Relaxed structures from a DFT study of interstitial H near the interface of amorphous HfO2 on amorphous InGaZn4O7

They can include metastable forms and reference structures, such as a clean host or a free molecule. Learned potentials proposed many of the starting structures, and made any amorphous part.

A periodic cell (Ga11HHf40In11O157Zn44, charge +1), relaxed in HSE06:
264
Lattice="11 0 0 0 11 0 0 0 26.5684" pbc="T T T"
O 4.394 8.633 0.116
O 10.953 7.119 0.543
O 2.964 6.486 0.624
In 1.468 2.522 0.861
O 6.784 8.977 0.894
O 9.718 9.499 0.877
Zn 7.342 7.107 1.106
Zn 0.157 10.797 1.052
O 6.17 5.551 1.305
Zn 5.901 1.806 1.423
Zn 2.859 8.384 1.397
O 1.302 4.489 1.466
O 1.869 9.984 1.464
O 5.161 10.991 1.503
In 7.991 10.516 1.563
Zn 4.413 6.018 1.942
O 10.864 1.589 2.021
Zn 3.321 0.077 2.169
Zn 10.178 7.918 2.186
O 7.814 1.437 2.283
O 2.623 1.876 2.483
Zn 5.547 9.172 2.476
O 5.38 3.248 2.574
O 8.888 4.121 2.689
Zn 6.908 4.374 2.7
Ga 9.299 2.362 2.765
O 8.434 7.24 2.78
O 4.246 7.828 2.825
Zn 1.476 5.184 3.22
O 3.457 5.453 3.616
O 7.056 9.959 3.564
Zn 0.985 1.857 3.728
In 3.734 3.227 3.739
O 0.113 6.507 3.665
O 10.273 9.166 3.923
O 3.992 10.57 4.01
In 9.04 5.697 4.125
Zn 5.786 0.229 4.394
O 1.73 3.543 4.438
Zn 8.212 8.652 4.399
O 9.961 1.877 4.499
Ga 3.68 7.112 4.522
O 7.08 4.881 4.621
O 2.205 8.343 4.612
Zn 10.141 10.939 4.719
Ga 0.412 7.944 4.783
O 5.013 2.084 5.039
O 1.287 0.309 5.102
Ga 2.745 10.036 5.182
Zn 6.358 3.375 5.503
O 8.273 7.189 5.668
O 5.057 7.409 5.683
Zn 1.027 4.665 5.933
O 10.029 4.949 5.862
Zn 9.56 3.052 6.098
Zn 6.518 6.151 6.076
O 8.913 10.445 6.126
O 2.312 6.043 6.377
O 6.021 10.866 6.382
O 0.064 7.931 6.579
Ga 1.196 1.337 6.662
Zn 4.671 1.313 6.773
O 7.765 2.431 6.75
Zn 5.364 9 6.751
Ga 7.688 0.523 6.95
O 0.448 2.968 6.936
O 5.367 4.528 6.91
O 3.331 9.547 6.89
In 9.462 6.556 7.316
O 2.859 1.15 7.431
Zn 10.173 9.561 7.356
Zn 3.697 5.278 7.504
Zn 1.939 7.583 7.607
O 0.174 0.244 7.736
O 7.649 5.52 8.002
In 6.593 3.659 8.429
O 6.349 8.343 8.354
O 5.253 2.026 8.511
Ga 2.67 10.447 8.476
Zn 0.653 3.886 8.723
O 10.699 5.583 8.735
O 7.71 0.262 8.758
O 9.397 8.387 8.753
O 2.614 4.13 8.943
O 3.514 6.873 8.888
O 1.505 9.042 8.87
Zn 3.333 2.34 9.223
Zn 4.634 8.352 9.447
Ga 0.272 0.91 9.455
Zn 5.754 0.53 9.608
In 6.742 6.459 9.602
O 4.207 10.246 9.612
O 10.697 2.577 9.807
In 7.709 9.342 9.794
O 2.066 0.751 9.854
O 5.373 4.896 10.064
In 10.938 8.926 10.273
Zn 8.261 1.35 10.434
O 7.374 3.116 10.411
O 10.148 10.861 10.4
In 3.328 5.495 10.473
Ga 10.28 5.92 10.462
O 6.068 7.99 10.846
O 8.433 6.119 10.877
O 4.084 2.084 11.065
O 0.498 7.131 11.109
O 6.91 10.978 11.095
Zn 5.579 3.343 11.377
O 8.929 8.871 11.485
In 3.354 10.973 11.539
Zn 8.425 4.268 11.626
O 10.423 4.549 11.708
Zn 10.758 2.619 11.757
O 1.634 9.798 11.965
O 2.312 4.608 12.106
O 3.721 6.906 12.098
Zn 2.055 7.939 12.176
Zn 9.44 10.613 12.237
O 9.08 1.591 12.301
Zn 2.747 2.675 12.404
Zn 8.321 7.377 12.524
Ga 5.185 7.948 12.534
O 4.732 9.732 12.626
Zn 6.388 10.793 12.941
O 1.018 1.839 12.961
Zn 0.553 5.429 13.071
O 5.154 4.003 13.2
O 6.556 7.06 13.418
O 3.708 0.937 13.475
O 8.177 4.11 13.554
Zn 3.491 5.104 13.65
Zn 1.078 10.846 13.682
O 6.545 1.609 13.803
O 1.413 7.083 13.802
Ga 8.266 2.282 13.858
O 9.537 6.66 13.896
O 10.228 9.957 13.872
Zn 6.501 5.115 13.959
Zn 10.747 8.102 14.34
O 7.189 9.608 14.31
O 2.93 3.211 14.433
O 10.904 4.275 14.649
Zn 4.096 10.249 14.625
Hf 4.795 2.221 14.677
O 4.534 8.208 14.81
O 2.203 9.714 14.916
Hf 1.094 2.673 14.955
O 9.318 1.53 15.176
Hf 9.257 5.274 15.366
Hf 2.557 7.73 15.426
Hf 8.8 10.342 15.376
O 3.251 5.784 15.508
Hf 6.584 7.933 15.492
O 0.98 0.836 15.571
O 7.233 5.916 15.631
O 4.8 0.668 16.026
O 5.053 3.732 16.069
O 8.517 8.36 16.11
O 8.17 3.739 16.203
H 4.657 6.296 16.241
O 0.644 7.916 16.164
O 7.569 0.427 16.573
O 10.282 9.994 16.626
O 1.734 3.282 16.803
Hf 1.317 10.3 16.88
O 5.289 6.546 16.959
O 5.886 9.038 17.084
Hf 8.744 2.058 17.206
Hf 3.31 4.507 17.173
O 9.805 6.032 17.157
O 2.867 8.772 17.23
Hf 6.589 4.587 17.374
Hf 10.129 8.035 17.499
Hf 5.865 0.043 17.684
O 10.204 3.496 18.039
O 1.931 0.727 18.079
O 10.135 1.022 18.299
O 7.22 2.794 18.299
O 2.959 6.181 18.269
Hf 4.39 7.976 18.276
Hf 0.861 2.3 18.532
O 4.853 4.216 18.5
O 7.618 5.713 18.687
O 0.319 9.431 18.667
O 8.749 8.659 18.913
O 7.466 0.237 19.046
O 4.674 9.893 18.97
O 5.087 1.472 19.229
O 2.309 3.791 19.174
Hf 9.488 5.066 19.179
O 0.344 6.927 19.338
Hf 9.358 10.591 19.584
O 5.661 7.438 19.82
Hf 1.852 5.688 20.046
Hf 4.171 3.217 20.119
Hf 7.183 1.95 20.329
Hf 7.662 7.741 20.329
O 8.626 3.601 20.351
Hf 1.072 8.766 20.375
O 0.609 2.006 20.533
O 2.841 7.598 20.472
O 2.387 10.316 20.573
Hf 4.337 10.982 20.577
O 10.926 4.689 20.692
O 8.968 1.106 20.849
O 8.967 6.399 20.877
O 5.891 3.408 21.099
O 10.873 10.341 21.064
O 3.311 1.665 21.197
O 3.55 4.988 21.158
O 8.357 9.511 21.288
O 6.138 0.523 21.456
Hf 9.977 2.726 21.583
Hf 4.693 7.404 21.665
Hf 1.557 0.704 21.848
O 4.704 9.453 21.898
O 10.933 8 22.07
O 6.698 8.001 22.174
O 1.41 5.996 22.255
Hf 10.224 5.899 22.416
O 7.852 2.546 22.648
O 5.715 5.889 22.623
Hf 6.566 10.059 22.762
O 10.829 1.173 22.946
Hf 9.874 9.875 22.863
O 1.743 3.316 23
Hf 6.541 4.086 22.954
O 1.626 9.733 23.011
Hf 2.971 4.732 23.129
O 10.294 3.967 23.173
O 3.535 7.289 23.325
O 8.264 5.518 23.385
Hf 1.499 7.721 23.488
O 4.617 3.503 23.619
O 8.274 10.91 23.55
O 2.334 1.02 23.784
O 8.803 8.311 23.81
Hf 7.107 7.083 24.103
O 5.729 0.587 24.226
Hf 0.55 2.487 24.493
O 10.931 6.727 24.464
O 6.02 8.885 24.505
Hf 7.754 1.527 24.656
O 10.788 9.659 24.736
O 2.435 5.721 24.836
Hf 4.048 1.912 24.851
O 7.19 3.605 24.938
Zn 9.147 4.164 24.873
Hf 1.839 10.452 25.008
O 9.54 2.124 25.087
O 5.585 6.123 25.235
O 2.153 8.433 25.281
Hf 3.91 7.191 25.447
O 2.405 2.916 25.618
O 3.664 0.048 25.74
O 10.992 4.12 25.725
Hf 9.837 8.101 25.651
O 8.189 6.979 25.904
O 0.809 0.898 26.045
Hf 5.556 10.203 26.064
Zn 5.917 4.414 26.249
O 7.294 0.391 26.3
O 5.143 2.603 26.347
Hf 1.095 5.648 26.402

A periodic cell (Ga11HHf40In11O157Zn44, charge -1), relaxed in HSE06:
264
Lattice="11 0 0 0 11 0 0 0 26.5684" pbc="T T T"
O 4.39 8.591 0.122
O 10.947 7.1 0.558
O 2.937 6.459 0.65
In 1.472 2.51 0.829
O 6.764 8.936 0.918
O 9.705 9.479 0.9
Zn 0.137 10.782 1.04
Zn 7.338 7.073 1.101
O 6.16 5.522 1.322
Zn 5.91 1.756 1.413
O 1.276 4.462 1.446
Zn 2.849 8.35 1.427
O 1.858 9.955 1.422
O 5.163 10.945 1.513
In 7.968 10.475 1.584
O 10.863 1.571 2.014
Zn 4.416 6.021 1.966
Zn 3.314 0.047 2.129
Zn 10.153 7.9 2.185
O 7.822 1.399 2.292
O 2.625 1.849 2.442
Zn 5.513 9.115 2.496
O 5.417 3.18 2.595
O 8.89 4.098 2.679
Zn 6.91 4.342 2.699
Ga 9.298 2.338 2.761
O 8.417 7.216 2.784
O 4.194 7.79 2.874
Zn 1.473 5.155 3.188
O 3.457 5.379 3.575
O 7.019 9.926 3.576
Zn 0.984 1.815 3.698
In 3.735 3.184 3.711
O 0.103 6.479 3.661
O 10.235 9.148 3.93
O 3.946 10.579 4.001
In 9.03 5.679 4.119
Zn 5.747 0.187 4.407
O 1.717 3.497 4.4
Zn 8.19 8.651 4.428
O 9.941 1.86 4.498
O 7.086 4.853 4.618
Ga 3.566 6.999 4.611
O 2.159 8.351 4.566
Zn 10.107 10.926 4.728
Ga 0.385 7.927 4.774
O 4.998 2.053 5.034
O 1.242 0.288 5.082
Ga 2.708 10.021 5.165
Zn 6.357 3.336 5.484
O 8.263 7.172 5.665
O 5.024 7.369 5.678
Zn 1.017 4.655 5.86
O 10.018 4.939 5.855
Zn 9.54 3.036 6.097
O 2.36 6.063 6.114
Zn 6.498 6.13 6.062
O 8.855 10.402 6.108
O 5.965 10.823 6.397
Ga 1.162 1.333 6.637
O 0.073 7.923 6.582
O 7.746 2.396 6.737
Zn 4.649 1.307 6.774
Zn 5.276 8.937 6.808
O 0.448 2.984 6.901
O 5.346 4.485 6.86
O 3.24 9.488 6.885
Ga 7.639 0.484 6.954
In 9.438 6.554 7.318
O 2.827 1.106 7.375
Zn 3.686 5.303 7.379
Zn 10.151 9.566 7.352
Zn 1.978 7.691 7.513
O 0.056 0.312 7.696
O 7.603 5.527 7.974
In 6.545 3.674 8.428
O 6.219 8.334 8.421
O 5.204 2.041 8.505
Ga 2.642 10.473 8.495
O 3.447 6.853 8.609
Zn 0.621 3.894 8.692
O 10.662 5.582 8.723
O 9.31 8.398 8.718
O 7.641 0.249 8.763
O 1.412 9.121 8.844
O 2.579 4.144 8.86
Zn 3.289 2.367 9.226
Ga 0.234 0.946 9.431
Zn 5.707 0.547 9.615
In 6.73 6.477 9.595
Zn 4.497 8.313 9.585
O 4.167 10.271 9.619
O 2.03 0.812 9.808
O 10.683 2.617 9.81
In 7.624 9.351 9.844
O 5.322 4.936 10.032
In 10.831 8.952 10.224
In 3.249 5.587 10.336
O 7.357 3.141 10.393
O 10.083 10.916 10.361
Zn 8.227 1.355 10.454
Ga 10.27 5.928 10.462
O 8.433 6.108 10.866
O 6.235 7.98 10.924
O 0.459 7.183 11.049
O 6.854 0.015 11.118
O 4.055 2.109 11.056
O 3.63 7.502 11.22
Zn 5.559 3.38 11.361
O 8.951 8.917 11.48
Zn 8.444 4.273 11.637
In 3.369 10.994 11.59
O 10.47 4.585 11.721
Zn 10.784 2.653 11.77
O 1.577 9.969 11.992
O 2.414 4.745 12.08
Zn 2.002 8.087 12.06
Zn 9.486 10.659 12.243
O 9.095 1.637 12.287
Zn 2.767 2.776 12.389
Zn 8.296 7.428 12.52
Ga 5.097 7.846 12.475
O 4.706 9.665 12.655
O 1.06 1.931 12.987
Zn 6.356 10.743 12.975
Zn 0.628 5.512 13.058
O 5.264 3.914 13.21
H 4.269 6.53 13.291
O 6.579 7.111 13.443
O 3.8 0.949 13.498
O 8.214 4.133 13.565
O 1.481 7.215 13.697
Zn 1.073 10.935 13.736
Zn 3.582 5.107 13.755
O 6.6 1.57 13.855
Ga 8.286 2.3 13.866
Zn 6.508 5.168 13.934
O 9.585 6.704 13.858
O 10.221 10.021 13.892
Zn 10.787 8.161 14.299
O 7.189 9.626 14.345
O 3.001 3.253 14.383
O 10.975 4.339 14.647
Hf 4.867 2.256 14.695
Zn 4.105 10.291 14.68
Hf 1.177 2.762 15.002
O 4.539 8.326 14.986
O 2.192 9.791 14.954
O 9.328 1.571 15.19
Hf 9.296 5.313 15.334
Hf 2.599 7.749 15.418
Hf 8.773 10.37 15.396
Hf 6.537 7.898 15.529
O 0.993 0.93 15.623
O 2.99 5.784 15.602
O 7.282 5.935 15.61
O 4.821 0.721 16.071
O 5.096 3.803 16.079
O 0.644 7.957 16.122
O 8.522 8.377 16.116
O 8.222 3.814 16.247
O 7.596 0.489 16.608
O 10.282 10.037 16.636
O 1.866 3.327 16.837
Hf 1.329 10.302 16.88
O 9.829 6.048 17.139
O 5.4 6.541 17.056
O 5.989 9.101 17.11
Hf 8.773 2.12 17.22
Hf 3.397 4.664 17.22
O 2.871 8.75 17.246
Hf 6.605 4.74 17.372
Hf 10.116 8.058 17.449
Hf 5.888 0.075 17.7
O 1.962 0.713 18.104
O 10.277 3.535 18.073
Hf 4.505 7.948 18.172
O 10.156 1.054 18.323
O 7.271 2.848 18.335
Hf 0.925 2.312 18.526
O 3.034 6.243 18.466
O 4.93 4.26 18.555
O 0.346 9.388 18.647
O 7.697 5.833 18.771
O 8.784 8.653 18.939
O 4.704 9.9 18.968
O 7.487 0.247 19.072
O 2.343 3.801 19.235
Hf 9.573 5.115 19.201
O 5.119 1.489 19.253
O 0.321 6.839 19.367
Hf 9.366 10.604 19.577
O 5.621 7.438 19.851
Hf 4.207 3.217 20.116
Hf 1.856 5.669 20.142
Hf 7.214 1.972 20.323
Hf 7.666 7.663 20.281
O 8.659 3.625 20.388
Hf 1.061 8.756 20.383
O 0.638 1.986 20.527
O 2.4 10.293 20.608
Hf 4.362 10.956 20.579
O 10.943 4.659 20.751
O 2.702 7.552 20.782
O 8.99 1.114 20.862
O 8.986 6.389 20.952
O 5.913 3.396 21.136
O 10.875 10.319 21.061
O 3.34 1.649 21.2
O 3.575 4.96 21.248
O 8.358 9.499 21.306
O 6.165 0.503 21.457
Hf 10.02 2.728 21.571
Hf 4.701 7.356 21.692
Hf 1.585 0.71 21.856
O 4.731 9.419 21.903
O 10.963 7.951 22.073
O 6.726 7.953 22.161
O 1.395 5.875 22.361
Hf 10.217 5.877 22.485
O 7.858 2.514 22.694
O 5.765 5.866 22.668
Hf 6.625 10.004 22.702
O 1.715 3.177 22.94
Hf 9.908 9.839 22.864
O 10.837 1.126 22.957
Hf 6.543 4.043 22.991
O 1.576 9.707 23.036
O 10.3 3.917 23.209
Hf 2.928 4.604 23.168
O 3.598 7.276 23.396
Hf 1.571 7.681 23.436
O 8.285 5.46 23.46
O 4.621 3.451 23.642
O 8.295 10.853 23.576
O 2.375 0.945 23.798
O 8.858 8.232 23.787
Hf 7.117 7.056 24.1
O 5.731 0.581 24.253
Hf 0.522 2.439 24.494
O 10.984 6.713 24.489
O 6.089 8.877 24.501
Hf 7.757 1.476 24.652
O 10.757 9.682 24.787
Hf 4.064 1.843 24.857
Zn 9.132 4.111 24.9
O 2.471 5.644 24.863
O 7.173 3.545 24.986
Hf 1.83 10.4 25.024
O 9.536 2.078 25.126
O 5.607 6.101 25.269
O 2.139 8.379 25.271
Hf 3.909 7.129 25.477
O 2.391 2.895 25.564
Hf 9.859 8.079 25.646
O 10.984 4.091 25.731
O 3.667 10.996 25.767
O 8.198 6.984 25.915
O 0.818 0.88 26.054
Hf 5.564 10.155 26.059
O 7.281 0.361 26.324
Zn 5.894 4.374 26.268
O 5.086 2.583 26.387
Hf 1.083 5.636 26.383

A periodic cell (Ga11HHf40In11O157Zn44, net moment 1 μB), relaxed in HSE06:
264
Lattice="11 0 0 0 11 0 0 0 26.5684" pbc="T T T"
O 4.386 8.607 0.101
O 10.936 7.105 0.526
O 2.948 6.464 0.63
In 1.482 2.503 0.854
O 6.761 8.963 0.903
O 9.711 9.49 0.859
Zn 7.337 7.1 1.1
Zn 0.151 10.786 1.053
O 6.163 5.545 1.297
Zn 5.898 1.784 1.421
Zn 2.867 8.364 1.428
O 1.875 9.971 1.42
O 1.282 4.467 1.452
O 5.156 10.972 1.496
In 7.98 10.496 1.563
O 10.87 1.576 2.006
Zn 4.418 6.019 1.964
Zn 3.318 0.058 2.166
Zn 10.171 7.906 2.174
O 7.82 1.425 2.26
O 2.628 1.859 2.473
Zn 5.53 9.147 2.506
O 5.388 3.233 2.56
Ga 9.302 2.355 2.748
O 8.894 4.115 2.659
Zn 6.912 4.362 2.688
O 8.428 7.231 2.764
O 4.22 7.805 2.853
Zn 1.472 5.168 3.201
O 3.455 5.416 3.595
O 0.114 6.51 3.635
O 7.05 9.95 3.559
Zn 0.983 1.844 3.723
In 3.742 3.211 3.734
O 10.259 9.167 3.903
O 3.992 10.564 4.009
In 9.048 5.687 4.108
Zn 5.79 0.225 4.396
O 1.727 3.531 4.417
Zn 8.21 8.649 4.396
O 9.959 1.874 4.481
O 7.096 4.869 4.603
Ga 3.614 7.038 4.596
O 2.188 8.35 4.578
Zn 10.132 10.938 4.713
Ga 0.402 7.948 4.762
O 5.027 2.071 5.025
O 1.28 0.297 5.093
Ga 2.741 10.023 5.176
Zn 6.379 3.361 5.493
O 8.288 7.18 5.649
O 5.063 7.393 5.668
O 10.06 4.951 5.842
Zn 1.06 4.672 5.904
Zn 9.577 3.052 6.088
Zn 6.529 6.14 6.064
O 8.905 10.428 6.117
O 2.397 6.084 6.243
O 6.019 10.85 6.387
O 0.092 7.926 6.568
Ga 1.198 1.327 6.655
O 7.782 2.418 6.74
Zn 5.371 8.979 6.731
Zn 4.68 1.315 6.764
O 0.47 2.972 6.915
O 5.379 4.516 6.886
O 3.298 9.49 6.894
Ga 7.69 0.512 6.954
In 9.474 6.549 7.303
Zn 10.18 9.556 7.338
O 2.866 1.113 7.412
Zn 3.714 5.283 7.47
Zn 2.001 7.652 7.535
O 0.156 0.253 7.73
O 7.661 5.517 7.979
In 6.617 3.649 8.408
O 6.346 8.333 8.35
O 5.253 2.027 8.499
Ga 2.671 10.447 8.488
Zn 0.646 3.873 8.707
O 10.701 5.573 8.73
O 9.386 8.387 8.731
O 7.704 0.262 8.772
O 3.492 6.876 8.836
O 2.614 4.136 8.884
O 1.504 9.051 8.878
Zn 3.332 2.348 9.198
Zn 4.626 8.338 9.418
Ga 0.274 0.903 9.456
Zn 5.749 0.539 9.606
In 6.745 6.454 9.583
O 4.209 10.234 9.636
O 2.073 0.76 9.849
O 10.701 2.572 9.809
In 7.692 9.34 9.789
O 5.358 4.91 10.047
In 10.908 8.9 10.23
O 7.37 3.12 10.421
In 3.307 5.498 10.427
O 10.165 10.848 10.412
Zn 8.235 1.349 10.459
Ga 10.278 5.906 10.455
O 6.045 8 10.844
O 8.428 6.112 10.875
O 4.082 2.101 11.038
O 0.489 7.131 11.105
O 6.874 10.97 11.12
Zn 5.568 3.362 11.347
O 8.919 8.864 11.48
In 3.395 10.971 11.543
Zn 8.421 4.262 11.637
O 10.414 4.544 11.712
Zn 10.754 2.611 11.756
O 1.686 9.828 12.014
O 2.285 4.601 12.062
O 3.712 6.889 12.087
Zn 2.058 7.954 12.166
Zn 9.432 10.6 12.231
O 9.082 1.577 12.316
Zn 2.726 2.668 12.366
Zn 8.316 7.364 12.51
Ga 5.192 7.92 12.516
O 4.718 9.69 12.817
O 1.012 1.845 12.973
Zn 6.403 10.775 12.985
Zn 0.559 5.427 13.051
O 5.17 4.031 13.19
O 3.745 1.004 13.424
O 6.572 7.065 13.432
O 8.207 4.096 13.579
Zn 3.466 5.111 13.581
Zn 1.075 10.832 13.686
O 6.566 1.615 13.827
O 1.356 7.115 13.77
Ga 8.294 2.27 13.885
O 9.5 6.645 13.912
O 10.225 9.968 13.878
Zn 6.54 5.115 13.954
Zn 10.684 8.105 14.282
O 7.241 9.594 14.329
O 2.944 3.223 14.402
Zn 3.982 10.442 14.633
Hf 4.829 2.315 14.656
O 10.945 4.276 14.651
O 4.498 7.837 14.785
O 2.249 9.648 14.94
Hf 1.131 2.674 14.961
H 4.5 6.896 15.047
O 9.354 1.54 15.215
Hf 9.295 5.242 15.382
O 3.113 5.753 15.441
Hf 8.817 10.373 15.4
O 1.063 0.81 15.549
Hf 2.383 7.663 15.504
Hf 6.665 7.892 15.543
O 7.292 5.906 15.622
O 4.753 0.749 16.013
O 5.093 3.797 16.054
O 0.531 7.805 16.142
O 8.178 3.757 16.246
O 8.516 8.373 16.176
O 7.542 0.479 16.536
O 10.319 9.97 16.615
O 1.785 3.305 16.8
O 5.815 9.146 16.917
Hf 1.34 10.323 16.929
O 5.44 6.6 17.032
Hf 3.353 4.602 17.136
O 9.774 6.019 17.19
O 2.831 8.769 17.241
Hf 8.704 2.083 17.276
Hf 6.584 4.746 17.389
Hf 5.844 0.11 17.647
Hf 10.11 8.025 17.553
O 1.957 0.753 18.094
O 10.212 3.509 18.085
Hf 4.48 7.949 18.157
O 10.164 1.024 18.279
O 2.951 6.239 18.263
O 7.234 2.914 18.367
Hf 0.88 2.341 18.527
O 4.861 4.282 18.499
O 0.321 9.425 18.671
O 7.642 5.841 18.784
O 8.71 8.7 18.92
O 4.756 9.898 18.937
O 7.51 0.358 18.982
O 5.072 1.501 19.188
O 2.31 3.824 19.178
Hf 9.51 5.103 19.215
O 0.288 6.908 19.314
Hf 9.349 10.624 19.59
O 5.605 7.457 19.818
Hf 4.17 3.236 20.088
Hf 1.827 5.693 20.072
Hf 7.194 2.009 20.35
Hf 7.637 7.695 20.296
O 8.636 3.653 20.414
Hf 1.067 8.784 20.397
O 0.632 2.012 20.521
Hf 4.346 10.979 20.535
O 2.742 7.568 20.609
O 2.39 10.323 20.557
O 10.947 4.69 20.702
O 8.982 1.145 20.846
O 8.985 6.427 20.924
O 5.869 3.43 21.104
O 10.87 10.358 21.065
O 3.326 1.669 21.177
O 3.527 4.982 21.174
O 8.34 9.531 21.279
O 6.146 0.519 21.406
Hf 10.023 2.747 21.576
Hf 4.672 7.401 21.664
Hf 1.577 0.719 21.853
O 4.696 9.459 21.877
O 6.693 8 22.147
O 10.947 8 22.061
O 1.382 5.949 22.298
Hf 10.201 5.912 22.475
O 5.724 5.896 22.606
O 7.799 2.53 22.651
Hf 6.572 10.054 22.718
O 10.832 1.171 22.937
Hf 9.866 9.867 22.851
O 1.708 3.251 22.962
Hf 6.519 4.086 22.972
O 1.643 9.724 23.001
Hf 2.923 4.681 23.129
O 10.277 3.963 23.182
O 3.548 7.282 23.349
O 8.249 5.501 23.417
Hf 1.52 7.713 23.465
O 8.268 10.895 23.547
O 4.598 3.498 23.623
O 2.347 0.994 23.785
O 8.821 8.276 23.774
Hf 7.094 7.089 24.089
O 5.72 0.596 24.206
Hf 0.528 2.462 24.502
O 10.931 6.725 24.452
O 6.047 8.898 24.483
Hf 7.731 1.51 24.647
O 10.78 9.662 24.722
Hf 4.052 1.888 24.844
O 2.428 5.683 24.836
Zn 9.127 4.141 24.886
O 7.175 3.587 24.953
Hf 1.841 10.429 25.01
O 9.524 2.103 25.082
O 5.584 6.111 25.221
O 2.135 8.405 25.275
Hf 3.893 7.151 25.459
O 2.391 2.905 25.595
Hf 9.836 8.101 25.64
O 3.666 0.028 25.737
O 10.974 4.109 25.715
O 8.175 7.006 25.892
O 0.805 0.883 26.034
Hf 5.552 10.178 26.062
O 7.283 0.368 26.29
O 5.124 2.589 26.349
Zn 5.902 4.4 26.259
Hf 1.082 5.632 26.399
